Relaxed structures from a DFT study of RuCl adsorbed on Al-terminated RuAl(100) precovered with 5.6 I per nm²

They can include metastable forms and reference structures, such as a clean host or a free molecule. Learned potentials proposed many of the starting structures, and made any amorphous part.

A slab (Al48ClI6Ru37), relaxed in rev-vdW-DF2 with the first 48 atoms held:
92
Lattice="10.7907 0 0 -4.1503 9.9606 0 0 0 25" pbc="T T F"
Al 0 0 6
Al 4.15 0.83 6
Al 8.3 1.66 6
Al 1.66 2.49 6
Al 5.81 3.32 6
Al -0.83 4.15 6
Al 3.32 4.98 6
Al 7.471 5.81 6
Al 0.83 6.64 6
Al 4.98 7.471 6
Al -1.66 8.3 6
Al 2.49 9.131 6
Ru 2.075 0.415 7.496
Ru 6.225 1.245 7.496
Ru -0.415 2.075 7.496
Ru 3.735 2.905 7.496
Ru 7.886 3.735 7.496
Ru 1.245 4.565 7.496
Ru 5.395 5.395 7.496
Ru -1.245 6.225 7.496
Ru 2.905 7.056 7.496
Ru 7.055 7.886 7.496
Ru 0.415 8.716 7.496
Ru 4.565 9.546 7.496
Al 0 0 8.993
Al 4.15 0.83 8.993
Al 8.3 1.66 8.993
Al 1.66 2.49 8.993
Al 5.81 3.32 8.993
Al -0.83 4.15 8.993
Al 3.32 4.98 8.993
Al 7.471 5.81 8.993
Al 0.83 6.64 8.993
Al 4.98 7.471 8.993
Al -1.66 8.3 8.993
Al 2.49 9.131 8.993
Ru 2.075 0.415 10.489
Ru 6.225 1.245 10.489
Ru -0.415 2.075 10.489
Ru 3.735 2.905 10.489
Ru 7.886 3.735 10.489
Ru 1.245 4.565 10.489
Ru 5.395 5.395 10.489
Ru -1.245 6.225 10.489
Ru 2.905 7.056 10.489
Ru 7.055 7.886 10.489
Ru 0.415 8.716 10.489
Ru 4.565 9.546 10.489
Al 4.17 0.842 11.997
Al 8.272 1.659 11.974
Al 1.685 2.492 11.996
Al 5.812 3.312 11.992
Al -0.824 4.138 11.96
Al 3.307 4.971 11.976
Al 7.437 5.833 11.986
Al 0.816 6.657 11.984
Al 4.983 7.485 11.996
Al -1.663 8.291 12.002
Al 2.505 9.144 12.004
Al -4.126 9.924 11.98
Ru -0.399 2.033 13.445
Ru 2.1 0.397 13.512
Ru 3.759 2.918 13.524
Ru 7.894 3.756 13.478
Ru 1.219 4.579 13.498
Ru 5.341 5.41 13.513
Ru -1.277 6.185 13.486
Ru 2.882 7.032 13.516
Ru 0.433 8.742 13.533
Ru 4.61 9.578 13.514
Ru 6.229 1.248 13.608
Ru 7.052 7.883 13.609
Al 8.336 1.705 14.833
Al 1.667 2.5 14.915
Al 5.833 3.369 14.904
Al -0.816 4.094 14.862
Al 3.254 4.946 14.94
Al 7.419 5.789 14.904
Al 0.777 6.644 14.883
Al 4.931 7.507 14.895
Al -1.622 8.257 14.9
Al 2.542 9.109 14.906
Al 0.076 0.018 14.977
Al 4.132 0.867 14.964
Cl -3.659 9.877 17.224
Ru 1.523 2.113 17.26
I 6.558 4.823 17.322
I -0.572 7.225 17.271
I 3.642 8.384 17.332
I -0.937 3.087 17.416
I 4.011 1.115 17.623
I 2.57 4.555 17.568

A slab (Al48ClI6Ru37), relaxed in rev-vdW-DF2 with the first 48 atoms held:
92
Lattice="10.7907 0 0 -4.1503 9.9606 0 0 0 25" pbc="T T F"
Al 0 0 6
Al 4.15 0.83 6
Al 8.3 1.66 6
Al 1.66 2.49 6
Al 5.81 3.32 6
Al -0.83 4.15 6
Al 3.32 4.98 6
Al 7.471 5.81 6
Al 0.83 6.64 6
Al 4.98 7.471 6
Al -1.66 8.3 6
Al 2.49 9.131 6
Ru 2.075 0.415 7.496
Ru 6.225 1.245 7.496
Ru -0.415 2.075 7.496
Ru 3.735 2.905 7.496
Ru 7.886 3.735 7.496
Ru 1.245 4.565 7.496
Ru 5.395 5.395 7.496
Ru -1.245 6.225 7.496
Ru 2.905 7.056 7.496
Ru 7.055 7.886 7.496
Ru 0.415 8.716 7.496
Ru 4.565 9.546 7.496
Al 0 0 8.993
Al 4.15 0.83 8.993
Al 8.3 1.66 8.993
Al 1.66 2.49 8.993
Al 5.81 3.32 8.993
Al -0.83 4.15 8.993
Al 3.32 4.98 8.993
Al 7.471 5.81 8.993
Al 0.83 6.64 8.993
Al 4.98 7.471 8.993
Al -1.66 8.3 8.993
Al 2.49 9.131 8.993
Ru 2.075 0.415 10.489
Ru 6.225 1.245 10.489
Ru -0.415 2.075 10.489
Ru 3.735 2.905 10.489
Ru 7.886 3.735 10.489
Ru 1.245 4.565 10.489
Ru 5.395 5.395 10.489
Ru -1.245 6.225 10.489
Ru 2.905 7.056 10.489
Ru 7.055 7.886 10.489
Ru 0.415 8.716 10.489
Ru 4.565 9.546 10.489
Al 4.162 0.826 11.977
Al 8.3 1.65 11.993
Al 1.658 2.484 11.964
Al 5.814 3.309 11.971
Al -0.851 4.16 11.976
Al 3.311 4.999 11.974
Al 7.461 5.835 11.995
Al 0.825 6.649 11.982
Al 4.989 7.476 12.008
Al -1.65 8.281 11.994
Al 2.517 9.123 11.995
Al 6.63 9.956 11.986
Ru 2.08 0.402 13.493
Ru 6.238 1.22 13.538
Ru -0.398 2.086 13.485
Ru 3.733 2.914 13.451
Ru 7.845 3.756 13.489
Ru 1.215 4.548 13.491
Ru 5.372 5.366 13.536
Ru 2.933 7.052 13.545
Ru 7.066 7.919 13.54
Ru 0.444 8.746 13.508
Ru -1.267 6.201 13.576
Ru 4.58 9.548 13.581
Al 0.831 6.655 14.767
Al 0.006 0.045 14.936
Al 4.133 0.857 14.899
Al 8.33 1.712 14.871
Al 1.683 2.477 14.864
Al 5.791 3.27 14.889
Al -0.874 4.11 14.903
Al 3.265 4.961 14.875
Al 7.433 5.84 14.919
Al -1.614 8.289 14.906
Al 5.018 7.456 14.953
Al 2.514 9.113 14.984
Ru 2.699 1.364 16.881
Cl 0.386 0.515 17.135
I 8.926 3.217 17.308
I 6.313 6.431 17.323
I 5.211 2.208 17.443
I 2.194 4.02 17.412
I -0.971 8.707 17.503
I 3.055 8.707 17.518

A slab (Al48ClI6Ru37), relaxed in rev-vdW-DF2 with the first 48 atoms held:
92
Lattice="10.7907 0 0 -4.1503 9.9606 0 0 0 25" pbc="T T F"
Al 0 0 6
Al 4.15 0.83 6
Al 8.3 1.66 6
Al 1.66 2.49 6
Al 5.81 3.32 6
Al -0.83 4.15 6
Al 3.32 4.98 6
Al 7.471 5.81 6
Al 0.83 6.64 6
Al 4.98 7.471 6
Al -1.66 8.3 6
Al 2.49 9.131 6
Ru 2.075 0.415 7.496
Ru 6.225 1.245 7.496
Ru -0.415 2.075 7.496
Ru 3.735 2.905 7.496
Ru 7.886 3.735 7.496
Ru 1.245 4.565 7.496
Ru 5.395 5.395 7.496
Ru -1.245 6.225 7.496
Ru 2.905 7.056 7.496
Ru 7.055 7.886 7.496
Ru 0.415 8.716 7.496
Ru 4.565 9.546 7.496
Al 0 0 8.993
Al 4.15 0.83 8.993
Al 8.3 1.66 8.993
Al 1.66 2.49 8.993
Al 5.81 3.32 8.993
Al -0.83 4.15 8.993
Al 3.32 4.98 8.993
Al 7.471 5.81 8.993
Al 0.83 6.64 8.993
Al 4.98 7.471 8.993
Al -1.66 8.3 8.993
Al 2.49 9.131 8.993
Ru 2.075 0.415 10.489
Ru 6.225 1.245 10.489
Ru -0.415 2.075 10.489
Ru 3.735 2.905 10.489
Ru 7.886 3.735 10.489
Ru 1.245 4.565 10.489
Ru 5.395 5.395 10.489
Ru -1.245 6.225 10.489
Ru 2.905 7.056 10.489
Ru 7.055 7.886 10.489
Ru 0.415 8.716 10.489
Ru 4.565 9.546 10.489
Al 4.153 0.849 11.993
Al 8.294 1.649 11.976
Al 1.67 2.505 12.002
Al 5.802 3.325 11.993
Al -0.822 4.159 11.992
Al 3.332 4.949 11.972
Al 7.498 5.791 11.985
Al 0.788 6.652 11.982
Al 4.968 7.478 11.962
Al -1.669 8.293 12.004
Al 2.483 9.151 11.998
Al -4.126 9.95 11.986
Ru 2.868 7.05 13.447
Ru 2.105 0.44 13.539
Ru 6.221 1.274 13.516
Ru -0.425 2.043 13.503
Ru 7.918 3.7 13.518
Ru 1.254 4.608 13.5
Ru 5.405 5.421 13.48
Ru 7.029 7.843 13.496
Ru 0.385 8.735 13.517
Ru 4.588 9.537 13.501
Ru 3.742 2.893 13.618
Ru -1.252 6.221 13.602
Al 3.34 5.019 14.809
Al 8.289 1.603 14.928
Al 1.617 2.528 14.901
Al 5.85 3.377 14.897
Al -0.778 4.113 14.887
Al 7.463 5.764 14.914
Al 0.824 6.699 14.948
Al 4.922 7.474 14.883
Al -1.721 8.315 14.912
Al 2.503 9.128 14.901
Al -4.129 9.92 14.885
Al 4.216 0.817 15.002
Ru 2.111 9.06 17.246
Cl 4.481 0.786 17.26
I 0.521 3.208 17.319
I 6.846 4.74 17.348
I -3.077 9.075 17.279
I 4.044 7.251 17.472
I 8.066 1.034 17.563
I 0.366 7.056 17.581

A slab (Al48ClI6Ru37), relaxed in rev-vdW-DF2 with the first 48 atoms held:
92
Lattice="10.7907 0 0 -4.1503 9.9606 0 0 0 25" pbc="T T F"
Al 0 0 6
Al 4.15 0.83 6
Al 8.3 1.66 6
Al 1.66 2.49 6
Al 5.81 3.32 6
Al -0.83 4.15 6
Al 3.32 4.98 6
Al 7.471 5.81 6
Al 0.83 6.64 6
Al 4.98 7.471 6
Al -1.66 8.3 6
Al 2.49 9.131 6
Ru 2.075 0.415 7.496
Ru 6.225 1.245 7.496
Ru -0.415 2.075 7.496
Ru 3.735 2.905 7.496
Ru 7.886 3.735 7.496
Ru 1.245 4.565 7.496
Ru 5.395 5.395 7.496
Ru -1.245 6.225 7.496
Ru 2.905 7.056 7.496
Ru 7.055 7.886 7.496
Ru 0.415 8.716 7.496
Ru 4.565 9.546 7.496
Al 0 0 8.993
Al 4.15 0.83 8.993
Al 8.3 1.66 8.993
Al 1.66 2.49 8.993
Al 5.81 3.32 8.993
Al -0.83 4.15 8.993
Al 3.32 4.98 8.993
Al 7.471 5.81 8.993
Al 0.83 6.64 8.993
Al 4.98 7.471 8.993
Al -1.66 8.3 8.993
Al 2.49 9.131 8.993
Ru 2.075 0.415 10.489
Ru 6.225 1.245 10.489
Ru -0.415 2.075 10.489
Ru 3.735 2.905 10.489
Ru 7.886 3.735 10.489
Ru 1.245 4.565 10.489
Ru 5.395 5.395 10.489
Ru -1.245 6.225 10.489
Ru 2.905 7.056 10.489
Ru 7.055 7.886 10.489
Ru 0.415 8.716 10.489
Ru 4.565 9.546 10.489
Al 0.015 0.006 11.963
Al 4.184 0.843 11.983
Al 8.3 1.653 11.981
Al 1.662 2.498 11.965
Al 5.8 3.31 11.986
Al -0.858 4.152 11.984
Al 3.271 5.003 11.995
Al 7.465 5.786 11.99
Al 0.837 6.638 12.013
Al 4.969 7.467 11.968
Al -1.63 8.285 11.979
Al 2.505 9.138 12.001
Ru 2.117 0.395 13.485
Ru 6.259 1.261 13.547
Ru -0.385 2.088 13.458
Ru 3.681 2.927 13.494
Ru 5.343 5.416 13.461
Ru -1.272 6.195 13.519
Ru 7.087 7.905 13.482
Ru 0.454 8.742 13.525
Ru 4.616 9.497 13.492
Ru 7.825 3.692 13.58
Ru 1.201 4.56 13.564
Ru 2.901 7.069 13.598
Al 8.462 1.544 14.834
Al 0.05 0.017 14.868
Al 4.168 0.883 14.877
Al 1.639 2.446 14.904
Al 5.656 3.444 14.887
Al -0.864 4.117 14.906
Al 7.4 5.839 14.874
Al 0.794 6.663 14.925
Al 5.022 7.453 14.911
Al -1.607 8.272 14.88
Al 3.252 4.986 14.974
Al 2.574 9.167 14.976
Ru 6.866 2.118 16.465
Cl 4.584 1.357 17.037
I 0.919 0.877 17.282
I 6.297 6.736 17.265
I -0.438 7.474 17.288
I 8.902 3.543 17.419
I 2.792 4.775 17.534
I 3.27 9.514 17.587

A slab (Al48I6Ru36), relaxed in rev-vdW-DF2 with the first 48 atoms held:
90
Lattice="10.7907 0 0 -4.1503 9.9606 0 0 0 25" pbc="T T F"
Al 0 0 6
Al 4.15 0.83 6
Al 8.3 1.66 6
Al 1.66 2.49 6
Al 5.81 3.32 6
Al -0.83 4.15 6
Al 3.32 4.98 6
Al 7.471 5.81 6
Al 0.83 6.64 6
Al 4.98 7.471 6
Al -1.66 8.3 6
Al 2.49 9.131 6
Ru 2.075 0.415 7.496
Ru 6.225 1.245 7.496
Ru -0.415 2.075 7.496
Ru 3.735 2.905 7.496
Ru 7.886 3.735 7.496
Ru 1.245 4.565 7.496
Ru 5.395 5.395 7.496
Ru -1.245 6.225 7.496
Ru 2.905 7.056 7.496
Ru 7.055 7.886 7.496
Ru 0.415 8.716 7.496
Ru 4.565 9.546 7.496
Al 0 0 8.993
Al 4.15 0.83 8.993
Al 8.3 1.66 8.993
Al 1.66 2.49 8.993
Al 5.81 3.32 8.993
Al -0.83 4.15 8.993
Al 3.32 4.98 8.993
Al 7.471 5.81 8.993
Al 0.83 6.64 8.993
Al 4.98 7.471 8.993
Al -1.66 8.3 8.993
Al 2.49 9.131 8.993
Ru 2.075 0.415 10.489
Ru 6.225 1.245 10.489
Ru -0.415 2.075 10.489
Ru 3.735 2.905 10.489
Ru 7.886 3.735 10.489
Ru 1.245 4.565 10.489
Ru 5.395 5.395 10.489
Ru -1.245 6.225 10.489
Ru 2.905 7.056 10.489
Ru 7.055 7.886 10.489
Ru 0.415 8.716 10.489
Ru 4.565 9.546 10.489
Al 10.775 0 11.974
Al 4.165 0.845 11.967
Al 8.298 1.648 11.987
Al 1.662 2.503 11.986
Al 5.795 3.305 11.967
Al -0.814 4.149 11.974
Al 3.285 4.993 12.008
Al 7.449 5.827 11.972
Al 0.845 6.626 12.011
Al 4.965 7.485 12.01
Al -1.639 8.284 11.973
Al 2.525 9.118 12.008
Ru 2.083 0.386 13.474
Ru 6.259 1.234 13.537
Ru -0.415 2.075 13.48
Ru 3.701 2.917 13.535
Ru 7.877 3.764 13.474
Ru 5.364 5.389 13.495
Ru -1.274 6.19 13.499
Ru 7.085 7.92 13.499
Ru 0.447 8.722 13.496
Ru 1.218 4.554 13.591
Ru 2.905 7.055 13.611
Ru 4.592 9.556 13.591
Al 4.163 0.835 14.765
Al 5.797 3.316 14.766
Al 0.027 0.032 14.907
Al 8.325 1.701 14.915
Al 1.636 2.449 14.915
Al -0.857 4.118 14.907
Al 7.412 5.853 14.877
Al 0.79 6.651 14.92
Al 5.02 7.46 14.921
Al -1.601 8.257 14.877
Al 3.287 4.976 15.007
Al 2.524 9.134 15.008
I 1.13 0.905 17.279
I 8.831 3.241 17.279
I 6.299 6.77 17.281
I -0.487 7.34 17.282
I 2.975 4.623 17.567
I 2.846 9.477 17.566
